Relaxed surfaces of RuNi2Al2Te (P4/nmm)

Miller indices refer to the conventional cell with roughly a = 4.1 Å, c = 11.7 Å. A slab's termination, or an adsorbate's site, needn't be the most stable one. Unless it was free, the lattice is the bulk crystal's, which may come from another functional.

A (001) slab (4 Al, 4 Ni, 2 Ru and 2 Te atoms), relaxed in r2SCAN:
12
Lattice="4.0777 0 0 0 4.0777 0 0 0 23.3737" pbc="T T F"
Te 2.039 0 7.219
Ni 0 0 8.764
Ni 2.039 2.039 8.764
Al 2.039 0 10.195
Al 0 2.039 10.152
Ru 0 0 11.687
Ru 2.039 2.039 11.687
Al 2.039 0 13.222
Al 0 2.039 13.179
Ni 0 0 14.61
Ni 2.039 2.039 14.61
Te 0 2.039 16.154

A (001) slab with H added as an adsorbate (16 Al, 1 H, 16 Ni, 8 Ru and 8 Te atoms), relaxed in r2SCAN with the first 28 atoms held:
49
Lattice="8.1554 0 0 0 8.1554 0 0 0 23.3737" pbc="T T F"
Te 2.039 0 5.969
Te 6.117 0 5.969
Te 2.039 4.078 5.969
Te 6.117 4.078 5.969
Ni 0 0 7.514
Ni 4.078 0 7.514
Ni 2.039 2.039 7.514
Ni 6.117 2.039 7.514
Ni 0 4.078 7.514
Ni 4.078 4.078 7.514
Ni 2.039 6.117 7.514
Ni 6.117 6.117 7.514
Al 2.039 0 8.945
Al 6.117 0 8.945
Al 0 2.039 8.902
Al 4.078 2.039 8.902
Al 2.039 4.078 8.945
Al 6.117 4.078 8.945
Al 0 6.117 8.902
Al 4.078 6.117 8.902
Ru 0 0 10.437
Ru 4.078 0 10.437
Ru 2.039 2.039 10.437
Ru 6.117 2.039 10.437
Ru 0 4.078 10.437
Ru 4.078 4.078 10.437
Ru 2.039 6.117 10.437
Ru 6.117 6.117 10.437
Al 4.068 2.04 11.932
Al 8.15 2.044 11.925
Al 4.077 6.118 11.935
Al 8.154 6.126 11.932
Al 2.06 8.134 11.908
Al 6.129 0.007 11.971
Al 2.032 4.065 11.971
Al 6.106 4.089 11.972
Ni 6.107 2.051 13.349
Ni 8.143 4.087 13.349
Ni 0.106 0.021 13.417
Ni 4.102 0.008 13.364
Ni 2.018 1.933 13.417
Ni 4.045 4.074 13.362
Ni 2.031 6.093 13.364
Ni 6.12 6.149 13.362
H 1.668 0.371 13.764
Te 4.107 2.055 14.919
Te 8.066 2.128 14.933
Te 4.079 6.115 14.91
Te 8.139 6.087 14.919

A (001) slab with H added as an adsorbate (16 Al, 1 H, 16 Ni, 8 Ru and 8 Te atoms), relaxed in r2SCAN with the first 28 atoms held:
49
Lattice="8.1554 0 0 0 8.1554 0 0 0 23.3737" pbc="T T F"
Te 2.039 0 5.969
Te 6.117 0 5.969
Te 2.039 4.078 5.969
Te 6.117 4.078 5.969
Ni 0 0 7.514
Ni 4.078 0 7.514
Ni 2.039 2.039 7.514
Ni 6.117 2.039 7.514
Ni 0 4.078 7.514
Ni 4.078 4.078 7.514
Ni 2.039 6.117 7.514
Ni 6.117 6.117 7.514
Al 2.039 0 8.945
Al 6.117 0 8.945
Al 0 2.039 8.902
Al 4.078 2.039 8.902
Al 2.039 4.078 8.945
Al 6.117 4.078 8.945
Al 0 6.117 8.902
Al 4.078 6.117 8.902
Ru 0 0 10.437
Ru 4.078 0 10.437
Ru 2.039 2.039 10.437
Ru 6.117 2.039 10.437
Ru 0 4.078 10.437
Ru 4.078 4.078 10.437
Ru 2.039 6.117 10.437
Ru 6.117 6.117 10.437
Al 2.059 0 11.875
Al 4.07 2.039 11.935
Al 8.154 2.036 11.931
Al 4.07 6.116 11.935
Al 8.154 6.119 11.931
Al 6.127 0 11.97
Al 2.032 4.078 11.993
Al 6.106 4.078 11.976
Ni 8.139 4.078 13.349
Ni 0.127 0 13.423
Ni 4.087 0 13.367
Ni 2.023 1.93 13.399
Ni 6.113 2.014 13.356
Ni 4.054 4.078 13.362
Ni 6.113 6.141 13.356
Ni 2.023 6.226 13.399
H 1.716 0 13.736
Te 4.096 2.056 14.916
Te 8.102 2.102 14.925
Te 4.096 6.099 14.916
Te 8.102 6.053 14.925

A (001) slab with H added as an adsorbate (16 Al, 1 H, 16 Ni, 8 Ru and 8 Te atoms), relaxed in r2SCAN with the first 28 atoms held:
49
Lattice="8.1554 0 0 0 8.1554 0 0 0 23.3737" pbc="T T F"
Te 2.039 0 5.969
Te 6.117 0 5.969
Te 2.039 4.078 5.969
Te 6.117 4.078 5.969
Ni 0 0 7.514
Ni 4.078 0 7.514
Ni 2.039 2.039 7.514
Ni 6.117 2.039 7.514
Ni 0 4.078 7.514
Ni 4.078 4.078 7.514
Ni 2.039 6.117 7.514
Ni 6.117 6.117 7.514
Al 2.039 0 8.945
Al 6.117 0 8.945
Al 0 2.039 8.902
Al 4.078 2.039 8.902
Al 2.039 4.078 8.945
Al 6.117 4.078 8.945
Al 0 6.117 8.902
Al 4.078 6.117 8.902
Ru 0 0 10.437
Ru 4.078 0 10.437
Ru 2.039 2.039 10.437
Ru 6.117 2.039 10.437
Ru 0 4.078 10.437
Ru 4.078 4.078 10.437
Ru 2.039 6.117 10.437
Ru 6.117 6.117 10.437
Al 2.039 0 11.847
Al 0.003 2.036 11.934
Al 4.074 2.036 11.934
Al 0.003 6.12 11.934
Al 4.074 6.12 11.934
Al 6.117 0 11.991
Al 2.039 4.078 11.991
Al 6.117 4.078 11.977
Ni 0.122 0 13.403
Ni 3.955 0 13.403
Ni 2.039 1.917 13.403
Ni 6.117 2.025 13.354
Ni 0.014 4.078 13.354
Ni 4.064 4.078 13.354
Ni 6.117 6.13 13.354
Ni 2.039 6.239 13.403
H 2.039 0 13.706
Te 4.12 2.081 14.92
Te 8.113 2.081 14.92
Te 4.12 6.074 14.92
Te 8.113 6.074 14.92

A (001) slab with O2H added as an adsorbate (16 Al, 1 H, 16 Ni, 2 O, 8 Ru and 8 Te atoms), relaxed in r2SCAN with the first 28 atoms held:
51
Lattice="8.1554 0 0 0 8.1554 0 0 0 23.3737" pbc="T T F"
Te 2.039 0 5.969
Te 6.117 0 5.969
Te 2.039 4.078 5.969
Te 6.117 4.078 5.969
Ni 0 0 7.514
Ni 4.078 0 7.514
Ni 2.039 2.039 7.514
Ni 6.117 2.039 7.514
Ni 0 4.078 7.514
Ni 4.078 4.078 7.514
Ni 2.039 6.117 7.514
Ni 6.117 6.117 7.514
Al 2.039 0 8.945
Al 6.117 0 8.945
Al 0 2.039 8.902
Al 4.078 2.039 8.902
Al 2.039 4.078 8.945
Al 6.117 4.078 8.945
Al 0 6.117 8.902
Al 4.078 6.117 8.902
Ru 0 0 10.437
Ru 4.078 0 10.437
Ru 2.039 2.039 10.437
Ru 6.117 2.039 10.437
Ru 0 4.078 10.437
Ru 4.078 4.078 10.437
Ru 2.039 6.117 10.437
Ru 6.117 6.117 10.437
Al 0.005 2.034 11.888
Al 4.085 2.041 11.92
Al 4.076 6.119 11.934
Al 8.154 6.111 11.925
Al 2.039 4.083 11.968
Al 6.109 4.087 11.963
Al 2.043 8.15 11.969
Al 6.112 8.154 11.969
Ni 4.074 0.004 13.367
Ni 2.083 2.041 13.358
Ni 6.119 2.055 13.354
Ni 4.071 4.082 13.359
Ni 8.14 4.077 13.359
Ni 2.034 6.118 13.368
Ni 6.113 6.122 13.362
Ni 8.154 8.117 13.361
Te 8.143 2.05 14.796
Te 4.109 2.042 14.917
Te 4.079 6.115 14.913
Te 8.151 6.088 14.916
O 7.741 2.378 16.857
O 6.881 3.493 17.027
H 6.007 3.072 17.061

A (001) slab with O2H added as an adsorbate (16 Al, 1 H, 16 Ni, 2 O, 8 Ru and 8 Te atoms), relaxed in r2SCAN with the first 28 atoms held:
51
Lattice="8.1554 0 0 0 8.1554 0 0 0 23.3737" pbc="T T F"
Te 2.039 0 5.969
Te 6.117 0 5.969
Te 2.039 4.078 5.969
Te 6.117 4.078 5.969
Ni 0 0 7.514
Ni 4.078 0 7.514
Ni 2.039 2.039 7.514
Ni 6.117 2.039 7.514
Ni 0 4.078 7.514
Ni 4.078 4.078 7.514
Ni 2.039 6.117 7.514
Ni 6.117 6.117 7.514
Al 2.039 0 8.945
Al 6.117 0 8.945
Al 0 2.039 8.902
Al 4.078 2.039 8.902
Al 2.039 4.078 8.945
Al 6.117 4.078 8.945
Al 0 6.117 8.902
Al 4.078 6.117 8.902
Ru 0 0 10.437
Ru 4.078 0 10.437
Ru 2.039 2.039 10.437
Ru 6.117 2.039 10.437
Ru 0 4.078 10.437
Ru 4.078 4.078 10.437
Ru 2.039 6.117 10.437
Ru 6.117 6.117 10.437
Al 0.001 1.991 11.927
Al 2.066 4.085 11.932
Al 6.09 4.082 11.935
Al 4.072 6.13 11.931
Al 8.151 6.128 11.905
Al 2.044 0.013 11.99
Al 6.117 0.014 12.003
Al 4.082 2.041 11.954
Ni 0.005 4.052 13.177
Ni 4.075 4.104 13.349
Ni 4.059 0.011 13.381
Ni 1.982 2.132 13.397
Ni 6.19 2.12 13.411
Ni 2.028 6.092 13.363
Ni 6.102 6.096 13.354
Ni 0.037 8.067 13.399
Te 4.088 2.07 14.891
Te 8.117 5.831 14.881
Te 4.071 6.106 14.919
Te 8.127 2.654 15.144
O 0.061 0.468 15.32
H 1.95 0.228 15.539
O 1.204 0.141 16.164
